Relaxed structures: Pnma CaZrO3(010) on I-42d CuGaS2(101)

2 cells of CaZrO3(010) on 2 of CuGaS2(101), with [001] along [010]; the film is strained by +1.7% and −4.8% in the plane and +1.3% along its normal. The learned potential PET-MAD placed the film on the substrate, for up to three pairs of terminations. DFT then relaxed up to 6 Å on each side of the interface, with the rest of the substrate held and the rest of the film rigid, and the same atoms of each slab alone.

The interface (20 Ca, 20 Cu, 20 Ga, 60 O, 40 S and 20 Zr atoms), relaxed in r2SCAN+rVV10:
180
Lattice="5.3055 0 0 0 11.7306 0 0 0 57.6" pbc="T T F"
S 3.659 1.563 7.267
S 1.006 7.428 7.267
Cu 5.232 0.267 7.822
Cu 2.58 6.132 7.822
Cu 5.001 2.854 8.474
Cu 2.348 8.719 8.474
S 4.074 4.95 8.774
S 1.421 10.816 8.774
Ga 2.738 0.956 9.225
Ga 0.085 6.821 9.225
S 1.361 2.685 9.93
S 4.013 8.55 9.93
Ga 2.645 4.486 10.519
Ga 5.298 10.351 10.519
S 3.971 0.38 11.104
S 1.318 6.245 11.104
Cu 0.001 2.138 11.681
Cu 2.654 8.004 11.681
S 3.982 3.899 12.281
S 1.329 9.764 12.281
Cu 0 5.665 12.872
Cu 2.653 11.53 12.872
S 1.326 1.565 13.461
S 3.979 7.43 13.461
Ga 2.653 3.332 14.055
Ga 0 9.197 14.055
S 1.324 5.098 14.647
S 3.977 10.964 14.647
Ga 0 0.999 15.238
Ga 2.653 6.865 15.238
S 3.979 2.767 15.832
S 1.326 8.632 15.832
Cu 0 4.532 16.421
Cu 2.653 10.397 16.421
S 1.329 0.433 17.013
S 3.982 6.298 17.013
Cu 2.653 2.199 17.604
Cu 0 8.065 17.604
S 1.326 3.964 18.193
S 3.979 9.83 18.193
Ga 2.653 5.732 18.787
Ga 0 11.597 18.787
S 3.977 1.633 19.378
S 1.324 7.498 19.378
Ga 0 3.399 19.97
Ga 2.653 9.264 19.97
S 3.979 5.166 20.564
S 1.326 11.032 20.564
Cu 2.653 1.066 21.153
Cu 0 6.931 21.153
S 1.329 2.832 21.744
S 3.982 8.698 21.744
Cu 2.653 4.599 22.336
Cu 0 10.464 22.336
S 3.979 0.499 22.925
S 1.326 6.364 22.925
Ga 0 2.266 23.519
Ga 2.653 8.131 23.519
S 3.977 4.032 24.11
S 1.324 9.898 24.11
Ga 5.303 5.819 24.71
Ga 2.677 11.635 24.684
S 1.377 1.694 25.245
S 3.944 7.546 25.344
Cu 2.648 3.488 25.921
Cu 0.015 9.286 25.908
S 1.329 5.284 26.483
S 3.976 11.07 26.455
Cu 0.105 1.025 27.012
Cu 2.706 6.994 27.245
S 4.208 2.898 27.488
S 1.267 8.726 27.741
Ga 2.592 10.518 28.198
Ga 5.292 4.808 28.309
Ga 2.314 2.383 28.501
S 1.264 0.504 28.885
S 4.006 6.474 29.127
S 1.695 4.133 29.632
Ga 5.242 8.378 29.613
S 3.788 10.087 30.021
O 0.59 8.071 31.29
O 0.234 2.266 31.929
O 1.03 11.063 31.942
O 1.078 5.306 32.111
Zr 4.713 0.421 32.267
Zr 1.834 3.362 32.255
Zr 4.701 6.262 32.252
Zr 2.03 9.318 32.257
O 3.02 1.728 32.654
O 3.595 4.67 32.664
O 3.211 7.69 32.685
O 3.561 10.545 32.917
Ca 4.463 3.037 34.12
Ca 2.104 5.998 34.127
Ca 2.089 0.149 34.172
O 5.17 0.703 34.229
O 1.398 3.611 34.238
O 5.197 6.638 34.205
O 1.398 9.407 34.192
Ca 4.475 8.928 34.311
O 3.618 4.567 35.746
O 2.96 1.637 35.774
O 2.957 7.492 35.786
O 3.594 10.434 35.831
Zr 1.96 3.416 36.248
Zr 4.608 6.33 36.246
Zr 4.606 0.492 36.261
Zr 1.952 9.271 36.26
O 0.952 5.175 36.738
O 0.292 8.113 36.722
O 0.943 11.032 36.718
O 0.321 2.236 36.75
O 4.05 0.232 38.266
Ca 1.852 0.842 38.267
O 2.514 3.165 38.267
Ca 4.712 3.775 38.267
O 4.05 6.097 38.266
Ca 1.852 6.707 38.267
O 2.514 9.03 38.267
Ca 4.712 9.64 38.267
O 0.302 2.259 39.822
O 0.952 5.189 39.82
O 0.302 8.124 39.822
O 0.952 11.055 39.82
Zr 4.607 0.487 40.292
Zr 1.955 3.42 40.291
Zr 4.607 6.352 40.292
Zr 1.955 9.285 40.291
O 2.956 1.648 40.761
O 3.604 4.582 40.762
O 2.956 7.513 40.761
O 3.604 10.448 40.762
Ca 2.059 0.132 42.316
O 5.166 0.741 42.316
Ca 4.502 3.065 42.316
O 1.397 3.674 42.316
Ca 2.059 5.998 42.316
O 5.166 6.607 42.316
Ca 4.502 8.93 42.316
O 1.397 9.539 42.316
O 2.96 1.65 43.868
O 3.606 4.582 43.87
O 2.96 7.515 43.868
O 3.606 10.447 43.87
Zr 4.608 0.486 44.341
Zr 1.955 3.42 44.341
Zr 4.608 6.352 44.341
Zr 1.955 9.285 44.341
O 0.305 2.257 44.813
O 0.954 5.19 44.812
O 0.305 8.123 44.813
O 0.954 11.055 44.812
O 4.043 0.233 46.346
O 2.519 3.165 46.347
O 4.043 6.098 46.346
O 2.519 9.031 46.347
Ca 1.855 0.864 46.352
Ca 4.707 3.798 46.351
Ca 1.855 6.73 46.352
Ca 4.707 9.663 46.351
O 0.25 2.325 47.965
O 1.003 5.255 47.963
O 0.25 8.191 47.965
O 1.003 11.12 47.963
Zr 4.591 0.479 48.403
Zr 1.973 3.411 48.402
Zr 4.591 6.344 48.403
Zr 1.973 9.276 48.402
O 2.907 1.616 48.843
O 3.655 4.549 48.845
O 2.907 7.481 48.843
O 3.655 10.414 48.845
Ca 1.887 0.061 50.222
Ca 4.678 2.996 50.222
Ca 1.887 5.927 50.222
Ca 4.678 8.861 50.222
O 5.106 0.779 50.364
O 1.457 3.71 50.365
O 5.106 6.644 50.364
O 1.457 9.575 50.365

The strained slab of Pnma CaZrO3(010) alone (20 Ca, 60 O and 20 Zr atoms), relaxed in r2SCAN+rVV10:
100
Lattice="5.3055 0 0 0 11.7306 0 0 0 32" pbc="T T F"
O 0.282 2.263 6.71
O 0.983 5.196 6.712
O 0.282 8.128 6.71
O 0.983 11.062 6.712
Zr 4.74 0.452 7.203
Zr 1.829 3.384 7.203
Zr 4.74 6.317 7.203
Zr 1.829 9.25 7.203
O 3.05 1.753 7.602
O 3.519 4.686 7.601
O 3.05 7.619 7.602
O 3.519 10.552 7.601
Ca 2.135 0.136 9.043
Ca 4.434 3.069 9.044
Ca 2.135 6.001 9.043
Ca 4.434 8.934 9.044
O 5.214 0.708 9.138
O 1.356 3.64 9.138
O 5.214 6.573 9.138
O 1.356 9.505 9.138
O 2.973 1.646 10.67
O 3.597 4.578 10.67
O 2.973 7.511 10.67
O 3.597 10.444 10.67
Zr 4.613 0.483 11.171
Zr 1.956 3.416 11.171
Zr 4.613 6.348 11.171
Zr 1.956 9.281 11.171
O 0.325 2.228 11.664
O 0.939 5.16 11.664
O 0.325 8.093 11.664
O 0.939 11.026 11.664
O 4.052 0.231 13.178
Ca 1.854 0.84 13.179
O 2.516 3.163 13.179
Ca 4.715 3.773 13.179
O 4.052 6.096 13.178
Ca 1.854 6.706 13.179
O 2.516 9.028 13.179
Ca 4.715 9.639 13.179
O 0.305 2.257 14.734
O 0.954 5.188 14.732
O 0.305 8.123 14.734
O 0.954 11.053 14.732
Zr 4.61 0.486 15.204
Zr 1.957 3.418 15.203
Zr 4.61 6.351 15.204
Zr 1.957 9.284 15.203
O 2.959 1.647 15.673
O 3.607 4.581 15.674
O 2.959 7.512 15.673
O 3.607 10.446 15.674
Ca 2.061 0.131 17.228
O 5.168 0.74 17.228
Ca 4.505 3.063 17.228
O 1.4 3.672 17.228
Ca 2.061 5.996 17.228
O 5.168 6.605 17.228
Ca 4.505 8.929 17.228
O 1.4 9.538 17.228
O 2.962 1.649 18.78
O 3.609 4.581 18.782
O 2.962 7.514 18.78
O 3.609 10.446 18.782
Zr 4.611 0.485 19.253
Zr 1.958 3.418 19.253
Zr 4.611 6.35 19.253
Zr 1.958 9.284 19.253
O 0.308 2.256 19.725
O 0.957 5.189 19.724
O 0.308 8.121 19.725
O 0.957 11.054 19.724
O 4.046 0.231 21.258
Ca 1.857 0.863 21.264
O 2.522 3.164 21.259
Ca 4.71 3.796 21.263
O 4.046 6.097 21.258
Ca 1.857 6.728 21.264
O 2.522 9.029 21.259
Ca 4.71 9.662 21.263
O 0.252 2.324 22.877
O 1.006 5.253 22.875
O 0.252 8.189 22.877
O 1.006 11.119 22.875
Zr 4.593 0.477 23.315
Zr 1.975 3.409 23.314
Zr 4.593 6.343 23.315
Zr 1.975 9.275 23.314
O 2.909 1.614 23.756
O 3.657 4.548 23.757
O 2.909 7.48 23.756
O 3.657 10.413 23.757
Ca 1.889 0.06 25.134
Ca 4.68 2.994 25.134
Ca 1.889 5.925 25.134
Ca 4.68 8.86 25.134
O 5.108 0.778 25.276
O 1.46 3.709 25.277
O 5.108 6.643 25.276
O 1.46 9.574 25.277

The interface (20 Ca, 20 Cu, 20 Ga, 60 O, 40 S and 20 Zr atoms), relaxed in r2SCAN+rVV10:
180
Lattice="5.3055 0 0 0 11.7306 0 0 0 57.6" pbc="T T F"
S 3.659 1.563 7.126
S 1.006 7.428 7.126
Cu 5.232 0.267 7.681
Cu 2.58 6.132 7.681
Cu 5.001 2.854 8.333
Cu 2.348 8.719 8.333
S 4.074 4.95 8.633
S 1.421 10.816 8.633
Ga 2.738 0.956 9.084
Ga 0.085 6.821 9.084
S 1.361 2.685 9.789
S 4.013 8.55 9.789
Ga 2.645 4.486 10.379
Ga 5.298 10.351 10.379
S 3.971 0.38 10.963
S 1.318 6.245 10.963
Cu 0.001 2.138 11.54
Cu 2.654 8.004 11.54
S 3.982 3.899 12.14
S 1.329 9.764 12.14
Cu 0 5.665 12.731
Cu 2.653 11.53 12.731
S 1.326 1.565 13.32
S 3.979 7.43 13.32
Ga 2.653 3.332 13.914
Ga 0 9.197 13.914
S 1.324 5.098 14.506
S 3.977 10.964 14.506
Ga 0 0.999 15.097
Ga 2.653 6.865 15.097
S 3.979 2.767 15.691
S 1.326 8.632 15.691
Cu 0 4.532 16.28
Cu 2.653 10.397 16.28
S 1.329 0.433 16.872
S 3.982 6.298 16.872
Cu 2.653 2.199 17.463
Cu 0 8.065 17.463
S 1.326 3.964 18.052
S 3.979 9.83 18.052
Ga 2.653 5.732 18.646
Ga 0 11.597 18.646
S 3.977 1.633 19.238
S 1.324 7.498 19.238
Ga 0 3.399 19.829
Ga 2.653 9.264 19.829
S 3.979 5.166 20.423
S 1.326 11.032 20.423
Cu 2.653 1.066 21.012
Cu 0 6.931 21.012
S 1.329 2.832 21.603
S 3.982 8.698 21.603
Cu 2.653 4.599 22.195
Cu 0 10.464 22.195
S 3.979 0.499 22.784
S 1.326 6.364 22.784
Ga 0 2.266 23.378
Ga 2.653 8.131 23.378
S 3.977 4.032 23.969
S 1.324 9.898 23.969
Ga 2.641 11.693 24.547
Ga 0.042 5.756 24.558
S 4.011 7.529 25.115
S 1.317 1.705 25.186
Cu 2.714 3.425 25.818
Cu 5.273 9.331 25.763
S 1.347 5.207 26.34
S 3.988 11.156 26.292
Cu 0.074 1.129 27.047
Cu 2.78 6.914 26.954
S 1.49 8.747 27.359
S 3.978 2.838 27.645
Ga 0.004 4.623 28.11
Ga 2.597 10.684 28.063
Ga 4.815 8.314 28.277
S 3.971 6.342 28.811
S 1.344 0.599 28.917
S 4.146 9.976 29.513
Ga 2.69 2.393 29.563
S 1.332 4.182 29.849
O 3.204 2.102 31.283
Ca 2.446 5.96 31.87
Ca 2.491 11.703 31.92
Ca 5.135 3.035 31.987
O 4.476 5.207 32.033
O 2.976 8.138 32.024
Ca 5.047 8.863 32.052
O 4.582 11.062 32.07
O 0.948 1.411 33.251
O 1.518 4.341 33.359
O 0.77 7.302 33.465
O 1.557 10.271 33.522
Zr 5.102 5.528 33.882
Zr 2.466 8.434 33.932
Zr 5.167 11.39 33.912
Zr 2.414 2.612 34.026
O 4.175 3.627 34.331
O 3.513 0.871 34.366
O 4.167 9.583 34.429
O 3.463 6.65 34.48
O 1.875 2.849 35.936
Ca 2.585 10.985 35.93
Ca 4.965 2.204 36.009
Ca 2.561 5.21 36.005
O 0.369 5.72 35.988
Ca 5.007 8.06 35.976
O 1.884 8.696 36
O 0.408 11.695 35.994
O 3.457 0.821 37.526
O 4.107 3.756 37.524
O 3.457 6.687 37.526
O 4.107 9.621 37.524
Zr 2.457 2.593 37.996
Zr 5.11 5.525 37.995
Zr 2.457 8.458 37.996
Zr 5.11 11.391 37.995
O 0.806 1.432 38.465
O 1.454 4.363 38.466
O 0.806 7.297 38.465
O 1.454 10.228 38.466
Ca 2.352 0.015 40.02
O 3.015 2.339 40.02
Ca 5.214 2.948 40.02
O 4.553 5.271 40.02
Ca 2.352 5.88 40.02
O 3.015 8.204 40.02
Ca 5.214 8.813 40.02
O 4.553 11.137 40.02
O 0.809 1.43 41.573
O 1.456 4.363 41.574
O 0.809 7.295 41.573
O 1.456 10.229 41.574
Zr 2.458 2.594 42.045
Zr 5.111 5.526 42.045
Zr 2.458 8.459 42.045
Zr 5.111 11.391 42.045
O 3.46 0.823 42.517
O 4.109 3.755 42.516
O 3.46 6.688 42.517
O 4.109 9.62 42.516
Ca 5.007 2.238 44.07
O 1.899 2.848 44.07
Ca 2.562 5.171 44.07
O 0.364 5.781 44.07
Ca 5.007 8.104 44.07
O 1.899 8.713 44.07
Ca 2.562 11.036 44.07
O 0.364 11.646 44.07
O 3.457 0.821 45.625
O 4.107 3.756 45.623
O 3.457 6.687 45.625
O 4.107 9.621 45.623
Zr 2.457 2.588 46.086
Zr 5.11 5.52 46.085
Zr 2.457 8.453 46.086
Zr 5.11 11.385 46.085
O 0.816 1.422 46.581
O 1.445 4.354 46.581
O 0.816 7.288 46.581
O 1.445 10.22 46.581
O 3.058 2.356 48.114
O 4.511 5.288 48.114
O 3.058 8.221 48.114
O 4.511 11.153 48.114
Ca 2.288 0.004 48.197
Ca 5.278 2.936 48.198
Ca 2.288 5.87 48.197
Ca 5.278 8.802 48.198
O 0.891 1.323 49.653
O 1.373 4.255 49.652
O 0.891 7.188 49.653
O 1.373 10.12 49.652
Zr 2.585 2.62 50.05
Zr 4.984 5.553 50.049
Zr 2.585 8.486 50.05
Zr 4.984 11.419 50.049
O 3.428 0.804 50.53
O 4.141 3.737 50.529
O 3.428 6.669 50.53
O 4.141 9.602 50.529

The strained slab of Pnma CaZrO3(010) alone (20 Ca, 60 O and 20 Zr atoms), relaxed in r2SCAN+rVV10:
100
Lattice="5.3055 0 0 0 11.7306 0 0 0 32" pbc="T T F"
O 2.978 2.294 6.722
O 4.618 5.226 6.722
O 2.975 8.156 6.722
O 4.615 11.088 6.722
Ca 2.533 0.083 6.862
Ca 5.061 3.015 6.863
Ca 2.535 5.945 6.863
Ca 5.058 8.877 6.862
O 0.773 1.456 8.231
O 1.517 4.391 8.236
O 0.769 7.324 8.237
O 1.518 10.257 8.235
Zr 2.456 2.598 8.681
Zr 5.137 5.531 8.681
Zr 2.455 8.463 8.681
Zr 5.137 11.395 8.68
O 3.419 0.747 9.123
O 4.177 3.678 9.122
O 3.416 6.61 9.122
O 4.176 9.543 9.122
Ca 5.021 2.208 10.737
O 1.907 2.833 10.73
Ca 2.57 5.141 10.737
O 0.38 5.767 10.731
Ca 5.022 8.075 10.737
O 1.907 8.699 10.73
Ca 2.57 11.007 10.736
O 0.379 11.632 10.73
O 3.47 0.813 12.274
O 4.119 3.747 12.273
O 3.47 6.678 12.274
O 4.119 9.613 12.273
Zr 2.47 2.584 12.744
Zr 5.123 5.517 12.744
Zr 2.47 8.45 12.744
Zr 5.123 11.382 12.744
O 0.819 1.423 13.214
O 1.466 4.354 13.215
O 0.819 7.288 13.214
O 1.466 10.219 13.215
Ca 2.365 0.006 14.769
O 3.028 2.33 14.769
Ca 5.226 2.939 14.769
O 4.565 5.263 14.769
Ca 2.365 5.872 14.769
O 3.028 8.195 14.769
Ca 5.226 8.804 14.769
O 4.565 11.128 14.769
O 0.822 1.421 16.321
O 1.468 4.354 16.322
O 0.822 7.286 16.321
O 1.468 10.22 16.322
Zr 2.47 2.585 16.794
Zr 5.123 5.517 16.794
Zr 2.47 8.45 16.794
Zr 5.123 11.382 16.794
O 3.473 0.814 17.266
O 4.122 3.747 17.265
O 3.473 6.679 17.266
O 4.122 9.612 17.265
Ca 5.019 2.229 18.819
O 1.912 2.839 18.818
Ca 2.575 5.162 18.819
O 0.376 5.772 18.819
Ca 5.019 8.095 18.819
O 1.912 8.704 18.818
Ca 2.575 11.027 18.819
O 0.376 11.637 18.819
O 3.47 0.813 20.374
O 4.119 3.747 20.372
O 3.47 6.678 20.374
O 4.119 9.613 20.372
Zr 2.47 2.579 20.835
Zr 5.123 5.511 20.833
Zr 2.47 8.444 20.835
Zr 5.123 11.376 20.833
O 0.828 1.414 21.33
O 1.457 4.346 21.329
O 0.828 7.279 21.33
O 1.457 10.211 21.329
O 3.07 2.347 22.862
Ca 5.29 2.928 22.947
O 4.523 5.279 22.863
Ca 2.301 5.861 22.946
O 3.07 8.212 22.862
Ca 5.29 8.793 22.947
O 4.523 11.145 22.863
Ca 2.301 11.726 22.946
O 0.904 1.314 24.401
O 1.385 4.246 24.401
O 0.904 7.18 24.401
O 1.385 10.112 24.401
Zr 2.598 2.612 24.798
Zr 4.996 5.545 24.798
Zr 2.598 8.477 24.798
Zr 4.996 11.41 24.798
O 3.44 0.795 25.278
O 4.153 3.728 25.278
O 3.44 6.66 25.278
O 4.153 9.594 25.278

The interface (20 Ca, 20 Cu, 20 Ga, 60 O, 40 S and 20 Zr atoms), relaxed in r2SCAN+rVV10:
180
Lattice="5.3055 0 0 0 11.7306 0 0 0 57.6" pbc="T T F"
S 3.98 5.031 7.132
S 1.327 10.896 7.132
S 1.266 2.735 8.119
S 3.919 8.601 8.119
Ga 2.272 0.771 8.257
Ga 4.925 6.636 8.257
Ga 2.645 4.394 8.811
Ga 5.298 10.259 8.811
S 4.054 0.371 9.54
S 1.401 6.236 9.54
Cu 0.099 2.175 10
Cu 2.752 8.04 10
S 3.967 3.873 10.642
S 1.314 9.738 10.642
Cu 5.272 5.646 11.223
Cu 2.62 11.511 11.223
S 1.327 1.569 11.835
S 3.98 7.435 11.835
Ga 2.653 3.332 12.424
Ga 0 9.197 12.424
S 1.324 5.098 13.015
S 3.977 10.964 13.015
Ga 0 0.999 13.607
Ga 2.653 6.865 13.607
S 3.979 2.767 14.201
S 1.326 8.632 14.201
Cu 0 4.532 14.79
Cu 2.653 10.397 14.79
S 1.329 0.433 15.381
S 3.982 6.298 15.381
Cu 2.653 2.199 15.973
Cu 0 8.065 15.973
S 1.326 3.964 16.562
S 3.979 9.83 16.562
Ga 2.653 5.732 17.156
Ga 0 11.597 17.156
S 3.977 1.633 17.747
S 1.324 7.498 17.747
Ga 0 3.399 18.339
Ga 2.653 9.264 18.339
S 3.979 5.166 18.932
S 1.326 11.032 18.932
Cu 2.653 1.066 19.522
Cu 0 6.931 19.522
S 1.329 2.832 20.113
S 3.982 8.698 20.113
Cu 2.653 4.599 20.705
Cu 0 10.464 20.705
S 3.979 0.499 21.294
S 1.326 6.364 21.294
Ga 0 2.266 21.888
Ga 2.653 8.131 21.888
S 3.977 4.032 22.479
S 1.324 9.898 22.479
Ga 0 5.798 23.071
Ga 2.653 11.664 23.071
S 1.326 1.701 23.664
S 3.979 7.566 23.664
Cu 2.653 3.466 24.254
Cu 0 9.331 24.254
S 1.339 5.234 24.831
S 3.993 11.09 24.86
Cu 2.612 7.024 25.417
Cu 0.067 1.091 25.487
S 4.046 2.896 25.935
S 1.28 8.775 26.055
Ga 0.044 4.631 26.623
Ga 2.652 10.502 26.624
S 3.976 6.409 27.136
S 1.46 0.598 27.232
Ga 2.868 2.393 27.809
Ga 5.263 8.151 27.835
S 1.433 4.095 28.379
Cu 5.066 0.051 28.525
S 3.869 9.908 28.515
Cu 2.363 6.125 28.599
S 4.185 1.829 29.519
S 0.979 7.484 29.68
Cu 2.323 9.264 29.974
Cu 0.701 2.899 30.23
O 1.615 3.281 31.838
O 1.995 9.332 31.913
Ca 1.279 5.581 31.955
O 3.387 6.229 31.958
Ca 4.085 8.392 31.995
Ca 1.232 11.515 31.977
O 3.294 0.412 32.068
Ca 3.761 2.616 32.125
O 4.974 10.071 33.343
O 0.323 7.146 33.383
O 0.293 1.238 33.485
O 4.854 4.165 33.484
Zr 3.918 0.067 33.907
Zr 3.925 5.968 33.882
Zr 1.335 8.932 33.886
Zr 1.196 3.03 33.955
O 2.217 4.847 34.315
O 2.928 1.951 34.371
O 2.99 7.8 34.364
O 2.273 10.686 34.476
Ca 3.79 3.433 35.95
Ca 1.371 6.358 35.936
O 0.725 8.658 35.916
Ca 1.366 0.478 35.966
O 0.676 2.802 35.95
O 4.481 5.734 35.951
Ca 3.829 9.276 35.981
O 4.502 11.579 35.976
O 2.912 1.88 37.494
O 2.263 4.815 37.495
O 2.912 7.746 37.494
O 2.263 10.68 37.495
Zr 3.915 0.111 37.965
Zr 1.262 3.043 37.965
Zr 3.915 5.976 37.965
Zr 1.262 8.909 37.965
O 0.259 1.274 38.436
O 4.917 4.204 38.434
O 0.259 7.139 38.436
O 4.917 10.07 38.434
O 3.358 0.365 39.989
Ca 4.019 2.689 39.989
O 1.82 3.298 39.989
Ca 1.157 5.621 39.989
O 3.358 6.23 39.989
Ca 4.019 8.554 39.989
O 1.82 9.163 39.989
Ca 1.157 11.486 39.989
O 0.261 1.273 41.543
O 4.92 4.207 41.542
O 0.261 7.138 41.543
O 4.92 10.072 41.542
Zr 3.916 0.111 42.014
Zr 1.263 3.043 42.014
Zr 3.916 5.976 42.014
Zr 1.263 8.908 42.014
O 2.914 1.881 42.486
O 2.266 4.814 42.487
O 2.914 7.746 42.486
O 2.266 10.679 42.487
Ca 1.367 0.466 44.039
O 0.705 2.788 44.039
Ca 3.812 3.398 44.039
O 4.474 5.721 44.039
Ca 1.367 6.331 44.039
O 0.705 8.654 44.039
Ca 3.812 9.264 44.039
O 4.474 11.586 44.039
O 2.912 1.88 45.593
O 2.263 4.815 45.594
O 2.912 7.746 45.593
O 2.263 10.68 45.594
Zr 3.916 0.116 46.054
Zr 1.262 3.049 46.055
Zr 3.916 5.982 46.054
Zr 1.262 8.914 46.055
O 0.25 1.282 46.55
O 4.926 4.214 46.55
O 0.25 7.147 46.55
O 4.926 10.079 46.55
O 3.316 0.348 48.083
O 1.863 3.281 48.083
O 3.316 6.213 48.083
O 1.863 9.146 48.083
Ca 4.083 2.7 48.168
Ca 1.093 5.632 48.166
Ca 4.083 8.565 48.168
Ca 1.093 11.497 48.166
O 0.178 1.381 49.621
O 5.002 4.313 49.622
O 0.178 7.247 49.621
O 5.002 10.179 49.622
Zr 3.789 0.083 50.018
Zr 1.39 3.016 50.019
Zr 3.789 5.948 50.018
Zr 1.39 8.881 50.019
O 2.946 1.899 50.498
O 2.233 4.833 50.499
O 2.946 7.765 50.498
O 2.233 10.698 50.499
